Relaxed point defects in OsPAs (Pmn21)

Each is one defect in a periodic cell, named by the atoms that it adds and removes. Nearby atoms may have rearranged, and its site needn't be the most stable one. Unless it was free, the lattice is the bulk crystal's, which may come from another functional.

P in place of one Os atom (As16Os15P17, charge -2, atomic moments summing to 0.7 μB), loosely relaxed in r2SCAN:
48
Lattice="5.9774 -5.27 -6.0548 5.9774 5.27 -6.0548 5.9774 -5.27 6.0548" pbc="T T T"
P 11.943 -0.482 -9.896
Os 10.466 1.212 -9.112
As 11.943 -2.336 -8.381
As 8.909 -2.158 -8.336
P 7.626 0.445 -6.87
P 10.478 0.368 -6.908
Os 9.051 -1.264 -6.058
Os 11.942 -1.305 -6.062
As 7.316 -3.096 -5.353
As 10.432 -3.143 -5.333
As 13.453 -3.143 -5.333
As 7.538 2.187 -5.292
P 8.958 -5.694 -3.88
P 11.943 -5.682 -3.933
P 14.931 -5.693 -3.879
P 9.038 -0.466 -3.882
P 11.943 -0.46 -3.883
P 5.965 -0.128 -3.74
Os 7.444 -4.059 -3.057
Os 10.441 -4.071 -3.052
Os 13.445 -4.071 -3.052
Os 4.214 1.232 -3.054
Os 7.717 1.235 -3.056
Os 10.503 1.202 -3.054
As 11.943 -7.407 -2.383
As 5.967 -2.151 -2.386
As 8.999 -7.428 -2.282
As 2.975 -2.2 -2.311
As 8.955 -2.2 -2.311
As 11.943 -2.221 -2.294
P 7.428 -4.903 -0.852
P 4.42 0.419 -0.881
P 7.507 0.42 -0.882
P 10.28 -4.826 -0.816
P 1.453 0.377 -0.84
P 10.474 0.379 -0.839
Os 5.965 -1.196 -0.095
Os 8.858 -6.535 -0.002
P 11.942 -5.833 0.01
Os 11.941 -1.302 -0.002
Os 2.98 -1.241 -0.026
Os 8.948 -1.24 -0.026
As 10.594 -8.363 0.701
As 4.513 -3.103 0.708
As 7.417 -3.103 0.708
As 10.368 -3.083 0.763
P 8.872 -5.737 2.173
Os 7.404 -4.069 3.002

P in place of one As atom (As41Os42P43, charge -2), loosely relaxed in r2SCAN:
126
Lattice="-2.9887 5.27 -12.1096 -5.9774 -10.54 -6.0548 -8.9661 10.54 0" pbc="T T T"
As -10.483 -3.082 -17.433
P -11.961 -0.388 -15.989
P -8.972 -0.465 -15.929
P -14.955 5.012 -15.949
Os -13.453 1.25 -15.153
Os -10.453 1.221 -15.155
Os -7.467 1.206 -15.155
Os -13.228 6.509 -15.154
Os -7.715 -3.991 -15.138
P -8.999 -2.18 -14.41
As -11.956 -2.149 -14.411
As -11.935 3.096 -14.409
As -8.949 3.088 -14.416
As -14.945 3.171 -14.447
As -14.942 8.259 -14.432
As -11.92 8.394 -14.408
P -7.511 -4.841 -12.982
P -13.456 0.424 -12.958
P -10.459 0.402 -12.97
P -7.464 0.375 -12.98
P -13.393 5.689 -12.984
P -10.432 5.668 -12.965
P -7.458 5.675 -12.963
P -13.45 10.929 -12.969
P -10.452 10.964 -12.952
Os -8.981 -1.246 -12.179
Os -14.938 4.076 -12.152
Os -5.973 -1.252 -12.134
Os -11.967 -1.21 -12.128
Os -11.931 4.03 -12.12
Os -8.949 4.036 -12.128
Os -5.977 4.038 -12.13
Os -11.937 9.331 -12.124
Os -8.962 9.326 -12.124
Os -11.972 14.579 -12.125
As -10.472 -3.092 -11.387
As -7.484 -3.102 -11.394
As -13.457 2.192 -11.381
As -10.453 2.167 -11.382
As -7.467 2.155 -11.393
As -4.488 2.161 -11.389
As -13.433 7.439 -11.387
As -10.457 7.445 -11.385
As -7.478 7.451 -11.384
As -10.457 12.738 -11.373
P -8.961 -0.41 -9.956
P -5.971 -0.415 -9.952
P -8.967 -5.668 -9.933
P -5.972 -5.66 -9.949
P -11.955 -0.398 -9.928
P -11.946 4.857 -9.927
P -8.961 4.864 -9.935
P -5.979 4.874 -9.933
P -3.035 4.855 -9.928
P -11.944 10.145 -9.931
P -8.965 10.153 -9.93
Os -10.459 -4.027 -9.098
Os -7.47 -4.035 -9.108
Os -13.453 1.238 -9.095
Os -10.455 1.226 -9.101
Os -7.472 1.221 -9.109
Os -4.486 1.219 -9.102
Os -13.443 6.495 -9.1
Os -10.465 6.496 -9.1
Os -7.494 6.505 -9.103
Os -4.529 6.537 -9.09
Os -10.462 11.788 -9.096
As -5.98 -7.423 -8.358
As -8.964 -2.159 -8.364
As -5.971 -2.17 -8.363
As -8.958 3.099 -8.357
As -5.977 3.099 -8.361
As -3.005 3.101 -8.352
As -11.948 8.374 -8.357
As -8.964 8.381 -8.356
As -11.955 -2.151 -8.332
As -11.951 3.094 -8.341
P -7.465 -4.863 -6.911
P -4.473 -4.88 -6.901
P -10.462 -4.847 -6.901
P -13.458 0.416 -6.895
P -10.443 0.41 -6.899
P -7.457 0.399 -6.909
P -4.478 0.401 -6.908
P -10.458 5.662 -6.903
P -7.466 5.683 -6.909
P -4.496 5.686 -6.905
P -10.458 10.958 -6.904
Os -8.972 -6.48 -6.076
Os -5.986 -6.491 -6.069
Os -11.955 -1.187 -6.062
Os -8.946 -1.238 -6.078
Os -5.961 -1.239 -6.079
Os -2.982 -1.227 -6.073
Os -11.95 4.021 -6.055
Os -5.974 4.048 -6.075
Os -2.999 4.043 -6.068
Os -8.944 4.053 -6.078
Os -8.97 9.32 -6.071
As -10.468 -3.073 -5.321
As -7.464 -3.107 -5.331
As -4.478 -3.115 -5.325
As -13.493 2.174 -5.299
As -10.417 2.168 -5.306
As -7.45 2.17 -5.328
As -4.478 2.174 -5.327
As -1.485 2.194 -5.33
As -10.464 7.435 -5.327
As -7.474 7.452 -5.326
P -8.911 -0.434 -3.878
P -5.953 -0.412 -3.88
P -2.979 -0.404 -3.876
P -8.944 4.873 -3.877
P -5.972 4.879 -3.876
P -8.966 10.143 -3.874
P -11.944 4.808 -3.84
Os -7.408 1.218 -3.049
Os -4.459 1.231 -3.046
Os -1.49 1.24 -3.044
Os -10.454 6.493 -3.048
Os -7.465 6.519 -3.042
As -2.986 -2.18 -2.303
As -5.982 3.11 -2.299
As -2.994 3.111 -2.301
As -8.969 8.375 -2.299
P -1.497 0.411 -0.848

P in place of one As atom (As41Os42P43, charge -3, atomic moments summing to 0.8 μB), relaxed in r2SCAN:
126
Lattice="-2.9887 5.27 -12.1096 -5.9774 -10.54 -6.0548 -8.9661 10.54 0" pbc="T T T"
As -10.493 -3.082 -17.432
P -11.968 -0.385 -15.986
P -14.954 5.015 -15.953
P -8.976 -0.465 -15.93
Os -10.457 1.224 -15.155
Os -7.467 1.206 -15.156
Os -13.461 1.254 -15.154
Os -13.231 6.51 -15.15
Os -7.713 -3.989 -15.141
P -8.996 -2.178 -14.412
As -11.958 -2.148 -14.412
As -11.941 3.097 -14.407
As -8.95 3.09 -14.419
As -14.953 3.175 -14.448
As -14.945 8.258 -14.432
As -11.925 8.395 -14.409
P -7.521 -4.839 -12.983
P -13.461 0.425 -12.957
P -10.459 0.405 -12.972
P -7.466 0.378 -12.979
P -13.4 5.69 -12.982
P -10.436 5.672 -12.965
P -7.463 5.678 -12.965
P -13.457 10.929 -12.968
P -10.454 10.969 -12.955
Os -8.98 -1.243 -12.181
Os -14.954 4.079 -12.153
Os -5.984 -1.25 -12.135
Os -11.967 -1.21 -12.13
Os -11.936 4.031 -12.12
Os -8.953 4.039 -12.132
Os -5.99 4.041 -12.129
Os -11.939 9.332 -12.125
Os -8.962 9.329 -12.127
Os -11.981 14.578 -12.126
As -10.472 -3.091 -11.389
As -7.49 -3.101 -11.393
As -13.467 2.195 -11.383
As -10.454 2.168 -11.385
As -7.476 2.157 -11.392
As -4.498 2.161 -11.388
As -13.44 7.441 -11.386
As -10.458 7.446 -11.385
As -7.486 7.451 -11.383
As -10.458 12.741 -11.376
P -8.961 -0.41 -9.955
P -5.977 -0.415 -9.951
P -8.968 -5.669 -9.933
P -5.978 -5.658 -9.948
P -11.953 -0.397 -9.929
P -11.944 4.855 -9.925
P -8.959 4.864 -9.936
P -5.981 4.876 -9.93
P -3.033 4.854 -9.929
P -11.945 10.143 -9.93
P -8.967 10.155 -9.932
Os -10.457 -4.027 -9.101
Os -7.48 -4.035 -9.106
Os -13.459 1.241 -9.098
Os -10.446 1.228 -9.104
Os -7.479 1.222 -9.108
Os -4.487 1.221 -9.102
Os -13.446 6.496 -9.1
Os -10.457 6.496 -9.101
Os -7.499 6.505 -9.101
Os -4.527 6.537 -9.089
Os -10.46 11.79 -9.099
As -5.987 -7.421 -8.359
As -8.967 -2.159 -8.364
As -5.977 -2.169 -8.363
As -8.962 3.1 -8.357
As -5.985 3.101 -8.36
As -3.007 3.102 -8.354
As -11.945 8.374 -8.358
As -8.968 8.382 -8.358
As -11.954 -2.148 -8.338
As -11.949 3.095 -8.344
P -7.475 -4.86 -6.91
P -4.478 -4.878 -6.9
P -10.465 -4.843 -6.903
P -13.464 0.42 -6.897
P -10.443 0.413 -6.902
P -7.463 0.402 -6.908
P -4.479 0.403 -6.909
P -10.463 5.665 -6.904
P -7.477 5.684 -6.907
P -4.503 5.688 -6.905
P -10.458 10.963 -6.905
Os -8.984 -6.478 -6.074
Os -6 -6.489 -6.069
Os -11.954 -1.183 -6.069
Os -8.952 -1.236 -6.077
Os -5.968 -1.235 -6.079
Os -2.979 -1.223 -6.074
Os -11.948 4.02 -6.057
Os -3.006 4.043 -6.069
Os -8.957 4.055 -6.076
Os -5.983 4.05 -6.075
Os -8.978 9.322 -6.074
As -10.473 -3.069 -5.322
As -7.47 -3.104 -5.332
As -4.478 -3.112 -5.328
As -13.499 2.177 -5.304
As -10.422 2.168 -5.305
As -7.459 2.171 -5.327
As -4.483 2.175 -5.329
As -1.493 2.197 -5.33
As -10.469 7.438 -5.327
As -7.481 7.454 -5.326
P -8.918 -0.433 -3.876
P -5.957 -0.411 -3.881
P -2.98 -0.405 -3.877
P -8.949 4.876 -3.876
P -5.974 4.879 -3.877
P -8.971 10.144 -3.875
P -11.946 4.807 -3.842
Os -7.413 1.218 -3.05
Os -4.457 1.231 -3.048
Os -1.497 1.24 -3.044
Os -10.464 6.492 -3.048
Os -7.471 6.522 -3.045
As -2.991 -2.18 -2.302
As -5.984 3.11 -2.302
As -2.998 3.111 -2.3
As -8.976 8.376 -2.3
P -1.507 0.412 -0.846

P in place of one As atom (As41Os42P43, charge -4), relaxed in r2SCAN:
126
Lattice="-2.9887 5.27 -12.1096 -5.9774 -10.54 -6.0548 -8.9661 10.54 0" pbc="T T T"
As -10.496 -3.073 -17.415
P -11.982 -0.395 -15.98
P -14.955 5.011 -15.954
P -8.962 -0.469 -15.919
Os -7.452 1.22 -15.158
Os -13.477 1.264 -15.161
Os -13.223 6.496 -15.153
Os -7.709 -3.999 -15.141
Os -10.46 1.185 -15.148
As -14.955 3.175 -14.452
P -8.936 -2.172 -14.384
As -11.999 -2.148 -14.389
As -11.933 3.075 -14.407
As -8.958 3.067 -14.412
As -14.925 8.251 -14.43
As -11.922 8.384 -14.408
P -7.514 -4.843 -12.979
P -13.511 0.449 -12.964
P -7.415 0.406 -12.976
P -13.394 5.677 -12.982
P -10.44 5.653 -12.965
P -7.474 5.669 -12.962
P -13.44 10.933 -12.968
P -10.455 10.965 -12.956
P -10.467 0.266 -12.94
Os -8.765 -1.251 -12.177
Os -14.95 4.073 -12.155
Os -12.189 -1.22 -12.127
Os -5.917 -1.242 -12.134
Os -11.94 4.011 -12.121
Os -8.96 4.019 -12.13
Os -5.979 4.054 -12.127
Os -11.92 9.328 -12.125
Os -8.967 9.325 -12.127
Os -11.984 14.586 -12.126
As -7.464 -3.117 -11.391
As -10.478 -2.982 -11.409
As -10.462 2.1 -11.421
As -13.483 2.192 -11.383
As -7.457 2.162 -11.388
As -4.491 2.168 -11.389
As -13.444 7.431 -11.387
As -10.467 7.435 -11.388
As -7.494 7.447 -11.382
As -10.466 12.741 -11.377
P -12.005 -0.413 -9.955
P -8.915 -0.426 -9.979
P -5.953 -0.414 -9.955
P -8.981 -5.655 -9.936
P -5.978 -5.669 -9.948
P -11.949 4.835 -9.927
P -8.971 4.845 -9.934
P -5.976 4.891 -9.925
P -3.047 4.866 -9.926
P -11.946 10.144 -9.931
P -8.978 10.154 -9.931
Os -7.464 -4.051 -9.1
Os -10.465 -4.01 -9.102
Os -13.481 1.245 -9.092
Os -10.455 1.195 -9.126
Os -7.455 1.229 -9.101
Os -4.484 1.224 -9.099
Os -13.443 6.478 -9.098
Os -10.475 6.48 -9.103
Os -7.518 6.489 -9.104
Os -4.534 6.557 -9.072
Os -10.476 11.797 -9.101
As -5.99 -7.424 -8.354
As -8.957 -2.161 -8.372
As -5.972 -2.178 -8.364
As -8.972 3.075 -8.363
As -5.978 3.108 -8.359
As -3.016 3.114 -8.352
As -11.958 8.365 -8.357
As -8.991 8.374 -8.359
As -11.973 -2.151 -8.345
As -11.949 3.068 -8.347
P -7.476 -4.863 -6.901
P -4.477 -4.889 -6.898
P -10.47 -4.842 -6.918
P -13.47 0.418 -6.898
P -10.445 0.393 -6.918
P -7.459 0.397 -6.908
P -4.488 0.405 -6.905
P -10.47 5.65 -6.902
P -7.494 5.673 -6.909
P -4.508 5.741 -6.867
P -10.481 10.966 -6.906
Os -8.985 -6.482 -6.073
Os -5.997 -6.494 -6.064
Os -11.966 -1.188 -6.073
Os -8.949 -1.244 -6.08
Os -5.971 -1.243 -6.078
Os -3.011 -1.226 -6.076
Os -11.956 4.004 -6.057
Os -8.963 4.031 -6.079
Os -5.987 4.056 -6.075
Os -3.015 4.051 -6.067
Os -9.038 9.33 -6.08
As -10.473 -3.076 -5.331
As -7.468 -3.117 -5.311
As -4.48 -3.119 -5.327
As -10.423 2.147 -5.312
As -13.503 2.169 -5.298
As -7.452 2.168 -5.326
As -4.491 2.181 -5.326
As -1.508 2.202 -5.332
As -10.466 7.43 -5.331
As -7.513 7.432 -5.33
P -8.912 -0.447 -3.876
P -5.963 -0.424 -3.876
P -2.991 -0.404 -3.879
P -8.954 4.862 -3.878
P -5.976 4.891 -3.882
P -8.995 10.146 -3.883
P -11.945 4.803 -3.841
Os -7.409 1.211 -3.051
Os -10.458 6.489 -3.05
Os -4.469 1.225 -3.045
Os -1.506 1.248 -3.042
Os -7.485 6.506 -3.045
As -2.985 -2.176 -2.303
As -5.987 3.111 -2.305
As -3.007 3.116 -2.302
As -8.979 8.375 -2.305
P -1.509 0.424 -0.84
